Tetragonal CsKMnF2Cl4 from first principles

CsKMnF2Cl4 was derived from Cs2MnF2Cl4 (Fmmm; itself a constructed crystal) by replacing 50% of the Cs by K in an ordered pattern.

How was it computed?
Our DFT code relaxed the cell in HSE06, with our DFT code's soft PAW datasets, plane waves to 420 eV, Gaussian smearing of 0.02 eV. That geometry also served for G0W0@HSE06 (VASP).

Computing times, on virtual CPUs of a shared AMD EPYC server
Method | k-points | One run
HSE06 (our DFT code) | 4×4×4 | 70 s on 4 CPUs
r2SCAN (our DFT code) | 4×4×4 | 69 s on 1 CPU
r2SCAN+SOC (VASP) | 4×4×4 | not given
r2SCAN+rVV10 (our DFT code) | 4×4×4 | 38 s on 1 CPU
rMS-RPBEl (VASP) | 4×4×4 | not given
DD-r2SCANH (VASP) | 2×2×2 | not given
G0W0@HSE06 (VASP) | 2×2×2 | not given
evGW0@r2SCAN (VASP) | 2×2×2 | not given
PBEsol+DMFT (w2dynamics) | 6×6×6 | not given
One run is the wall time to compute the 9-atom cell from scratch, at fixed geometry with those k-points, plus any analysis of its bands, orbitals and charges, which differs between methods. One run of DD-r2SCANH (VASP) leaves out the run for its permittivity. DMFT's k-points and times are for primitive cells, which can have fewer atoms, and one run covers its bands and all the iterations of its loop.

A machine-learned potential finds that this structure, once disturbed, distorts and gains at least 8 meV per atom. The G0W0@HSE06 gap is rough, as its basis and k-mesh aren't fully converged. The formation energy's elemental references include antiferromagnetic fcc Mn. Bulk CsKMnF2Cl4 was computed with parallel spins. At its relaxed geometry under PBEsol, the lower of two antiparallel starts ends within 15 meV per magnetic atom, so the true order is left open.

Where are the atoms?
The crystal is tetragonal (I-4m2). Its primitive cell in fractional coordinates:
a, b, c = 7.005, 7.005, 7.011 Å; α, β, γ = 59.97°, 59.97°, 60.06°
F 0.1809 0.1809 0.8191
F 0.8191 0.8191 0.1809
Cl 0.7693 0.2307 0.2307
Cl 0.2307 0.7693 0.7693
Cl 0.2307 0.7693 0.2307
Cl 0.7693 0.2307 0.7693
Mn 0 0 0
K 0.25 0.25 0.25
Cs 0.75 0.75 0.75

What does the calculation predict?
Property | HSE06 | G0W0@HSE06
Band gap (eV) | 2.09 | 4.27
Formation energy (eV/atom) | −1.927 | n/a
Spin moment per atom (μB) | 0.33 | n/a
Volume per atom (Å³) | 27.03 | n/a

The self-consistent evGW0@r2SCAN in the program VASP gives a band gap of 4.58 eV. rMS-RPBEl in the program VASP disagrees on the volume per atom, giving 30.88 Å³. Local-orbital PBEsol+U in the program SIESTA disagrees on the band gap, giving 0.41 eV. Dynamical mean-field theory (PBEsol+DMFT in w2dynamics; U = 6.8 eV and J = 0.76 eV on Mn d; a static U of 4 eV on Cl p and 12 eV on F p) describes the paramagnet at 600 K. Such results depend on U and J, and a gap is typically 0.6 eV off. The paramagnet is an insulator, whose states are 15% Mn d just below the gap and 82% just above. It has a gap of about 1.8 eV and unscreened d moments of up to 3.1 μB.

What is known of its stability?
At 0 K, HSE06 finds it unstable, with imaginary vibration at the zone centre (down to 36i cm⁻¹).